Relaxed structures: amorphous Ge24Sn11Se38Te27

A learned potential made each cell by melting and quenching, and DFT then relaxed it at 0 K.

A cell of the glass, with its volume free (24 Ge, 38 Se, 11 Sn and 27 Te atoms), relaxed in r2SCAN+rVV10:
100
Lattice="14.5613 0 0 0 14.5613 0 0 0 14.5613" pbc="T T T"
Te 9.617 13.85 0.046
Te 13.272 12.225 0.226
Ge 11.992 9.953 0.369
Se 14.17 4.865 0.647
Te 7.898 2.84 0.773
Te 4.566 0.78 0.886
Se 13.258 7.976 0.863
Ge 3.759 8.434 0.894
Ge 2.529 2.355 0.951
Se 11.638 2.159 1.133
Se 7.135 6.637 1.146
Se 2.046 10.109 1.258
Se 0.508 1.15 1.378
Ge 1.614 5.595 1.701
Te 7.898 10.774 1.784
Te 4.851 11.978 1.854
Ge 13.679 2.975 1.979
Te 10.298 9.394 2.212
Ge 0.308 8.879 2.328
Se 10.415 5.335 2.429
Se 2.939 3.917 2.695
Ge 9.826 2.923 2.753
Se 4.844 7.931 2.989
Se 1.625 13.215 3.072
Ge 8.329 6.051 3.256
Se 1.199 7.028 3.538
Ge 4.621 10.171 3.731
Te 11.916 14.016 3.706
Se 13.787 10.296 3.869
Se 7.771 0.113 3.967
Sn 5.514 13.443 4.169
Se 13.786 3.489 4.273
Se 7.122 4.359 4.301
Sn 12.534 6.135 4.479
Ge 1.069 11.627 4.648
Se 8.316 7.957 4.706
Ge 1.295 0.272 4.961
Sn 11.459 2.108 5.146
Se 6.28 11.07 5.207
Se 2.746 9.964 5.284
Te 10.492 12.449 5.42
Te 3.994 0.599 5.629
Sn 6.132 6.448 5.818
Se 11.556 8.8 5.921
Ge 8.526 14.111 6.169
Te 10.542 5.015 6.422
Se 0.679 12.907 6.545
Se 2.207 3.745 6.778
Se 14.237 6.166 6.781
Ge 9.649 7.606 6.995
Se 8.961 1.717 7.105
Te 3.021 6.186 7.126
Sn 4.25 11.477 7.228
Ge 13.083 8.093 7.579
Se 7.067 12.945 7.558
Se 5.117 8.854 7.65
Te 12.955 1.7 7.788
Te 11.859 12.459 7.902
Se 0.014 9.823 8.088
Se 6.921 5.479 8.411
Sn 12.714 4.621 8.496
Ge 10.566 1.6 8.912
Ge 1.952 3.222 9.087
Ge 4.651 5.701 9.118
Te 10.05 10.773 9.087
Te 2.104 0.611 9.3
Ge 1.655 8.532 9.622
Te 11.755 7.257 9.688
Se 6.515 0.666 9.94
Te 2.554 11.19 9.903
Se 4.145 3.572 9.973
Se 10.469 3.7 10.036
Ge 5.632 8.946 9.953
Se 0.297 4.478 10.224
Sn 7.91 12.88 10.206
Ge 8.416 6.242 10.474
Te 13.77 12.596 10.648
Se 10.223 14.528 10.612
Se 7.821 8.73 10.732
Se 5.039 11.139 10.675
Ge 12.739 9.721 10.768
Se 4.264 7.242 10.921
Te 13.584 0.455 12.115
Sn 1.81 0.875 12.079
Te 0.297 8.623 12.132
Te 6.664 4.906 12.183
Te 6.623 1.306 12.345
Sn 11.797 3.416 12.524
Se 10.993 9.867 12.729
Ge 11.465 12.468 12.672
Sn 0.923 11.376 12.758
Sn 9.464 1.607 12.86
Te 2.596 3.351 13.089
Te 10.565 5.964 13.263
Te 7.076 13.214 13.687
Se 5.126 9.403 13.839
Te 3.034 13.555 13.803
Ge 8.277 5.122 14.152
Se 2.786 6.544 14.43
Ge 7.593 8.917 14.381

A cell of the glass, with its volume free (24 Ge, 38 Se, 11 Sn and 27 Te atoms), relaxed in r2SCAN+rVV10:
100
Lattice="14.6636 0 0 0 14.6636 0 0 0 14.6636" pbc="T T T"
Te 12.633 6.561 0.336
Te 9.359 1.122 0.651
Te 10.887 4.492 0.796
Te 5.843 3.691 1.208
Te 1.005 11.477 1.37
Se 13.297 0.958 1.68
Te 11.488 12.233 1.652
Te 5.872 11.749 1.909
Se 2.342 5.755 2.142
Ge 7.962 7.561 2.076
Se 9.418 9.391 2.055
Ge 11.125 0.072 2.254
Sn 0.157 3.372 2.559
Ge 3.777 3.914 2.707
Se 5.637 7.696 2.685
Se 2.53 1.933 2.871
Sn 8.028 2.715 2.922
Ge 13.694 11.578 2.966
Ge 5.044 9.843 3.473
Se 6.865 0.237 3.618
Ge 11.253 6.425 3.651
Te 2.443 9.643 3.685
Se 8.778 6.084 3.752
Se 13.467 9.357 3.767
Te 3.185 13.277 4.389
Se 10.769 0.61 4.546
Se 11.401 4.166 4.701
Se 13.628 13.149 4.745
Se 4.328 4.707 4.89
Se 0.43 5.486 5.061
Sn 4.404 1.092 5.219
Ge 8.517 0.261 5.297
Te 14.201 1.713 5.398
Se 6.013 10.472 5.634
Se 10.307 11.098 5.603
Sn 8.7 8.819 5.839
Ge 12.197 9.738 5.755
Ge 13.341 4.09 6.011
Se 11.391 7.512 6.116
Te 2.632 8.217 6.144
Ge 2.33 4.444 6.181
Se 8.437 2.405 6.383
Se 6.226 6.733 6.748
Sn 0.043 12.321 6.898
Te 2.827 12.349 6.932
Te 1.736 2.003 7.021
Ge 4.99 8.792 7.051
Te 8.299 13.067 7.13
Se 13.584 10.138 7.672
Te 5.898 14.267 7.847
Sn 14.391 6.829 7.967
Se 5.42 3.55 8.115
Ge 7.081 1.897 8.268
Se 13.213 4.43 8.325
Te 2.667 5.951 8.31
Te 9.562 5.144 8.42
Se 13.801 14.187 8.457
Ge 7.344 6.64 8.85
Se 8.375 8.827 8.882
Sn 10.928 7.788 9.1
Te 5.08 9.882 9.467
Se 10.827 1.231 9.562
Se 10.769 11.765 9.935
Ge 8.566 1.77 10.251
Te 2.616 8.997 10.337
Se 2.722 14.064 10.265
Te 2.227 3.923 10.392
Ge 4.873 3.902 10.434
Ge 0.337 13.849 10.455
Se 5.939 6.141 10.758
Te 13.971 7.854 10.755
Ge 10.3 13.928 10.82
Ge 10.116 4.789 11.022
Se 8.037 14.39 11.286
Se 12.364 4.169 11.539
Te 14.584 11.509 11.697
Se 14.373 0.986 11.803
Se 10.185 7.036 11.839
Te 5.502 1.935 11.963
Se 8.428 3.448 11.97
Ge 11.949 11.554 12.016
Sn 2.477 1.514 12.156
Ge 12.522 6.435 12.37
Sn 3.077 12.165 12.353
Te 6.006 12.119 12.456
Ge 2.99 7.95 12.797
Se 11.297 13.64 12.971
Te 7.498 8.798 13.342
Se 4.058 5.876 13.365
Se 11.449 9.744 13.443
Se 0.871 7.508 13.844
Sn 12.011 2.251 14.08
Te 0.593 3.343 14.13
Sn 14.506 13.644 14.22
Ge 5.664 10.426 14.353
Te 2.709 14.317 14.358
Ge 1.958 5.49 14.476
Se 3.467 9.571 14.502
Ge 9.303 10.652 14.548
Se 7.672 6.576 14.571

A cell of the glass, with its volume free (24 Ge, 38 Se, 11 Sn and 27 Te atoms), relaxed in r2SCAN+rVV10:
100
Lattice="14.508 0 0 0 14.508 0 0 0 14.508" pbc="T T T"
Se 10.73 1.172 0.077
Sn 1.633 1.973 0.214
Se 14.148 13.804 0.22
Te 2.786 10.902 0.278
Ge 8.778 6.566 0.39
Te 3.894 3.864 0.618
Se 12.308 10.936 0.614
Te 6.629 1.842 0.737
Ge 8.71 0.275 0.979
Se 0.197 4.595 1.187
Se 2.466 7.384 1.382
Sn 0.192 9.135 1.402
Sn 4.934 9.295 1.449
Te 8.768 9.068 1.517
Te 12.187 2.519 2.053
Ge 13.763 0.332 2.24
Ge 2.282 5.145 2.175
Te 9.154 4.857 2.348
Te 12.573 6.906 2.368
Te 6.515 11.771 2.666
Te 4.39 13.559 2.832
Se 1.336 1.161 3.139
Se 5.704 6.889 3.148
Se 8.696 0.337 3.393
Ge 10.629 8.349 3.456
Se 3.276 9.72 3.841
Ge 10.873 1.061 3.871
Se 12.435 13.749 3.903
Se 5.993 3.164 4.002
Ge 7.148 5.261 3.967
Te 14.193 8.181 4.459
Te 12.223 10.138 4.562
Te 13.33 3.445 4.655
Ge 3.427 11.953 4.66
Te 2.08 4.991 4.775
Se 1.174 12.411 5.204
Ge 6.666 11.245 5.333
Ge 1.241 0.319 5.412
Te 10.72 3.07 5.54
Ge 4.18 3.578 5.48
Sn 4.43 7.738 5.462
Ge 9.886 7.229 5.666
Se 8.859 11.972 5.839
Se 8.065 5.717 6.122
Se 6.786 9.003 6.143
Te 3.64 1.115 6.264
Se 11.858 6.009 6.47
Se 4.95 12.372 6.497
Se 14.086 0.818 7.031
Te 7.478 1.267 6.989
Se 5.207 4.795 7.314
Se 11.073 14.156 7.399
Se 9.838 8.781 7.55
Ge 8.817 13.566 7.596
Te 13.985 9.238 7.875
Ge 11.861 7.686 8.114
Se 3.662 9.306 8.278
Ge 10.315 1.925 8.416
Te 1.834 3.224 8.407
Ge 12.217 11.239 8.456
Sn 14.34 13.19 8.573
Se 2.52 13.268 8.567
Ge 6.144 9.888 8.724
Ge 4.38 3.381 9.08
Se 8.862 4.501 9.284
Te 5.927 1.233 9.351
Se 12.568 3.122 9.461
Ge 3.113 11.218 9.549
Te 1.3 5.806 9.63
Ge 3.997 6.637 9.763
Se 7.031 7.804 9.927
Te 8.234 12.903 10.054
Ge 10.939 4.642 10.372
Se 11.684 6.974 10.427
Sn 14.336 8.177 10.825
Sn 2.245 1.097 10.909
Te 9.663 0.59 10.993
Se 14.412 14.195 10.992
Se 4.704 4.532 11.087
Se 4.944 11.386 11.132
Se 1.41 10.659 11.163
Te 12.457 10.657 11.252
Sn 7.942 3.164 11.474
Sn 12.847 1.808 11.934
Se 10.034 10.085 12.046
Se 3.895 7.733 12.244
Ge 6.405 7.962 12.202
Se 0.792 3.018 12.344
Ge 3.371 10.104 12.441
Se 10.514 3.925 12.567
Te 5.675 0.98 12.825
Se 6.95 5.951 13.449
Se 6.961 9.837 13.436
Sn 1.607 5.761 13.521
Se 14.111 7.765 13.493
Sn 11.557 13.107 13.495
Te 3.265 14.263 13.481
Te 11.269 6.758 13.916
Ge 10.825 9.376 14.238
Te 8.606 12.583 14.255

A cell of the glass, with its volume free (24 Ge, 38 Se, 11 Sn and 27 Te atoms), relaxed in r2SCAN+rVV10:
100
Lattice="14.608 0 0 0 14.608 0 0 0 14.608" pbc="T T T"
Te 3.937 5.43 0.6
Se 7.798 4.911 0.67
Ge 10.193 4.249 0.95
Ge 4.094 7.971 0.912
Se 1.944 8.968 0.935
Se 8.499 9.424 1.034
Se 5.391 11.693 1.044
Te 9.87 11.645 1.232
Se 1.043 14.575 1.154
Te 0.155 4.681 1.311
Ge 13.845 13.107 1.435
Sn 2.631 11.72 1.476
Sn 12.398 9.773 1.601
Te 4.766 2.011 1.884
Se 11.012 6.529 1.9
Se 11.82 14.33 1.881
Ge 7.095 3.277 2.184
Ge 6.59 10.114 2.296
Se 8.828 1.678 2.702
Ge 12.876 5.362 2.925
Ge 1.706 6.322 2.9
Se 5.316 8.24 2.959
Sn 6.241 13.879 3.026
Te 13.931 11.587 3.593
Se 11.949 3.337 3.774
Ge 9.392 7.214 3.848
Ge 9.614 11.243 3.832
Ge 12.306 13.619 4.137
Se 2.963 4.493 4.179
Se 10.825 9.322 4.403
Se 7.285 11.084 4.382
Te 3.582 13.515 4.382
Te 1.104 2.72 4.531
Te 14.121 6.998 4.48
Te 6.893 4.375 4.552
Ge 8.236 2.183 4.973
Se 10.164 13.207 5.014
Se 2.23 8.904 5.077
Se 7.182 0.156 5.649
Te 13.427 0.565 5.881
Ge 11.286 4.156 5.896
Se 10.601 6.399 5.884
Sn 4.197 10.997 6.034
Ge 4.74 0.653 6.214
Te 4.853 7.339 6.393
Sn 0.593 4.905 6.625
Se 9.839 2.388 6.671
Sn 4.448 3.696 6.762
Te 0.639 13.217 6.824
Se 13.35 9.694 6.936
Ge 1.133 9.35 7.08
Te 1.923 2.103 7.288
Se 12.864 4.026 7.626
Te 7.064 6.224 7.702
Te 9.236 11.442 7.959
Te 5.412 13.263 7.963
Se 2.366 11.121 8.062
Ge 13.476 11.756 8.135
Ge 3.592 7.316 8.656
Se 1.226 7.588 8.717
Te 11.317 13.154 8.67
Se 5.922 2.293 8.775
Te 10.059 8.993 8.79
Se 3.704 5.076 9.417
Se 14.234 0.319 9.824
Ge 6.19 4.631 9.754
Sn 3.453 1.617 9.898
Te 8.156 0.164 10.142
Te 12.444 6.922 10.062
Se 11.199 2.711 10.243
Se 4.654 8.827 10.188
Te 3.945 13.466 10.285
Se 0.441 4.013 10.442
Te 14.244 11.041 10.614
Ge 13.525 2.323 10.811
Ge 8.934 9.057 11.174
Te 7.144 10.956 11.317
Ge 12.672 8.976 11.557
Sn 12.878 13.487 11.717
Te 9.076 12.827 11.92
Te 7.94 6.763 12.016
Ge 5.368 7.394 11.999
Ge 7.578 1.247 12.414
Sn 13.677 5.614 12.481
Te 3.359 5.703 12.506
Ge 10.997 2.837 12.58
Se 6.032 3.074 12.567
Se 10.688 9.668 12.727
Te 2.512 1.822 12.849
Sn 2.223 9.421 12.797
Se 13.16 2.059 13.221
Se 10.764 5.116 13.209
Sn 0.999 13.92 13.16
Se 14.019 8.332 13.38
Se 2.945 12.155 13.389
Se 6.358 14.19 13.601
Se 5.163 9.12 13.693
Se 9.513 1.461 13.83
Ge 4.882 1.445 13.908
Se 13.716 11.46 14.391

A cell of the glass, with its volume free (24 Ge, 38 Se, 11 Sn and 27 Te atoms), relaxed in r2SCAN+rVV10:
100
Lattice="14.6946 0 0 0 14.6946 0 0 0 14.6946" pbc="T T T"
Te 12.876 10.11 0.094
Se 13.229 0.726 0.246
Ge 10.446 4.833 0.584
Se 12.755 4.288 0.765
Se 1.699 11.963 0.928
Se 3.794 7.958 1.025
Te 5.854 12.483 1.103
Te 10.288 9.669 1.363
Se 7.057 1.767 1.459
Se 3.58 4.26 1.485
Sn 9.678 1.468 1.848
Sn 5.64 6.024 1.906
Ge 10.208 12.275 2.032
Se 3.988 0.592 2.702
Se 9.425 4.622 2.724
Te 0.781 5.462 2.675
Ge 2.371 7.554 2.911
Ge 2.382 11.544 3.167
Se 11.97 13.383 3.292
Ge 3.919 2.961 3.426
Ge 6.493 0.856 3.632
Te 13.046 6.719 3.732
Te 0.866 9.459 3.721
Te 4.876 11.152 3.785
Se 8.53 12.39 3.785
Ge 11.414 4.673 4.041
Te 12.641 2.384 4.334
Se 3.933 6.492 4.401
Ge 2.743 0.281 4.731
Se 5.895 3.188 4.702
Se 1.252 13.136 4.661
Se 7.278 8.289 4.794
Te 1.789 2.695 4.942
Ge 10.257 13.569 4.915
Se 9.057 0.943 5.318
Se 10.575 9.398 5.585
Ge 5.121 8.051 5.796
Se 10.155 4.675 6.122
Ge 10.787 2.397 6.168
Se 4.067 10.102 6.155
Se 13.95 10.574 6.527
Se 1.129 6.98 6.585
Ge 8.409 9.306 6.633
Se 4.253 14.682 6.591
Sn 13.882 5.075 6.739
Se 7.693 11.535 7.04
Ge 11.674 10.768 7.137
Se 11.099 13.114 7.092
Te 0.123 0.857 7.406
Sn 4.45 2.737 7.522
Se 5.257 6.434 7.541
Ge 14.312 12.666 7.877
Ge 2.644 5.671 8.172
Ge 2.454 0.088 8.307
Se 11.208 1.72 8.385
Se 7.175 2.442 8.367
Se 8.7 8.032 8.549
Sn 14.65 8.378 8.632
Ge 8.138 0.061 8.74
Te 2.195 12.16 8.669
Te 12.219 6.475 8.84
Te 0.495 3.438 8.873
Ge 6.804 11.416 9.248
Se 11.417 10.264 9.445
Se 5.826 13.604 9.45
Ge 6.539 7.353 9.557
Te 5.027 9.619 9.566
Sn 11.323 3.943 9.766
Se 3.526 1.383 9.902
Se 2.117 7.343 10.023
Ge 13.188 11.82 10.047
Ge 7.637 2.792 10.717
Se 9.071 4.696 10.801
Sn 0.26 5.434 11.03
Se 8.81 0.751 11.138
Sn 3.939 4.659 11.114
Se 8.377 11.743 11.055
Se 12.427 13.757 11.203
Ge 1.883 12.184 11.325
Te 13.185 2.725 11.525
Te 0.066 10.326 11.555
Te 12.946 7.157 12.047
Se 4.725 7.068 12.101
Sn 6.68 13.675 12.103
Te 4.067 11.239 12.401
Te 5.844 3.003 12.543
Te 1.02 14.338 12.555
Te 1.904 4.714 13.268
Sn 2.364 7.718 13.293
Te 8.988 10.292 13.421
Se 3.271 0.246 13.599
Te 6.836 6.69 13.683
Sn 12.361 13.163 13.805
Ge 12.194 2.546 13.917
Se 9.763 2.834 14.045
Te 9.877 7.04 14.198
Te 6.581 9.563 14.518
Ge 3.648 12.746 14.517
Te 13.927 7.592 14.668
Te 9.544 13.779 14.662

A cell of the glass, with its volume free (24 Ge, 38 Se, 11 Sn and 27 Te atoms), relaxed in r2SCAN+rVV10:
100
Lattice="14.6507 0 0 0 14.6507 0 0 0 14.6507" pbc="T T T"
Te 5.457 3.325 0.108
Te 14.103 7.53 0.293
Se 8.985 9.333 0.6
Ge 14.085 2.033 0.71
Te 10.071 13.337 0.765
Se 3.691 12.932 0.924
Ge 13.374 9.941 1.007
Se 0.583 11.208 1.814
Te 1.699 2.041 1.986
Se 10.94 6.711 1.985
Sn 3.211 7.016 1.967
Ge 7.527 13.752 2
Te 12.254 2.72 2.445
Se 8.883 1.166 2.657
Te 0.144 6.468 2.716
Se 5.821 7.827 2.696
Se 11.86 10.154 2.858
Ge 11.384 12.494 2.91
Ge 12.463 5.249 3.018
Se 13.31 13.854 3.268
Se 3.511 4.958 3.636
Te 7.481 4.225 3.673
Se 4.95 1.043 3.863
Te 9.129 7.713 4.123
Te 5.999 10.25 4.124
Ge 5.557 5.921 4.215
Se 2.92 12.639 4.319
Se 9.726 12.595 4.64
Ge 9.485 0.332 4.777
Se 2.101 8.882 5.011
Ge 6.353 2.453 5.205
Se 11.94 4.932 5.321
Ge 3.646 10.588 5.329
Ge 4.571 13.969 5.449
Ge 13.026 14.348 5.563
Se 6.54 12.556 5.685
Se 0.453 0.892 5.904
Ge 10.89 6.991 5.879
Se 11.319 1.292 5.954
Sn 7.272 8.463 6.138
Se 12.492 8.712 6.115
Se 7.853 0.994 6.411
Se 5.416 6.747 6.43
Te 0.479 6.052 7.034
Se 12.906 12.437 6.973
Se 5.13 3.278 7.067
Sn 1.546 13.086 7.165
Te 9.183 3.962 7.317
Sn 10.026 10.568 7.336
Sn 2.164 8.388 7.614
Se 3.803 14.586 7.561
Se 3.83 10.719 7.67
Te 9.841 6.5 8.25
Ge 13.101 7.593 8.298
Sn 0.268 1.942 8.403
Sn 6.21 12.332 8.444
Te 7.331 9.585 8.646
Ge 6.945 3.556 8.669
Se 9.381 12.976 8.689
Te 0.03 9.816 8.937
Ge 12.706 14.075 8.901
Se 12.899 3.239 9.026
Sn 10.388 1.571 9.33
Se 2.34 3.162 9.314
Ge 1.521 5.386 9.35
Se 0.61 14.301 9.534
Te 3.577 6.956 9.598
Se 11.028 9.605 9.659
Te 7.244 1.435 10.116
Se 6.67 5.187 10.339
Ge 10.474 11.763 10.411
Te 14.148 6.045 10.939
Se 12.57 12.717 10.917
Ge 3.299 10.536 11.44
Te 10.444 3.766 11.548
Te 0.376 8.605 11.476
Se 5.139 12.332 11.899
Ge 7.624 3.516 11.999
Te 6.633 8.613 11.991
Sn 13.457 1.105 12.103
Se 10.673 1.22 12.126
Se 8.975 11.872 12.264
Te 1.136 11.979 12.318
Te 10.826 7.127 12.375
Te 2.833 0.915 12.488
Ge 8.581 7.724 13.443
Se 13.96 3.474 13.488
Te 1.952 4.856 13.504
Se 12.486 10.771 13.59
Ge 4.514 13.95 13.588
Te 3.472 9.321 13.929
Sn 6.193 10.695 13.929
Ge 10.194 11.048 14.141
Te 4.56 5.937 14.175
Te 6.808 0.375 14.298
Ge 2.959 2.645 14.451
Sn 10.597 5.008 14.464
Se 7.96 5.741 14.539
Se 13.616 14.544 14.518
Ge 2.078 11.423 14.637
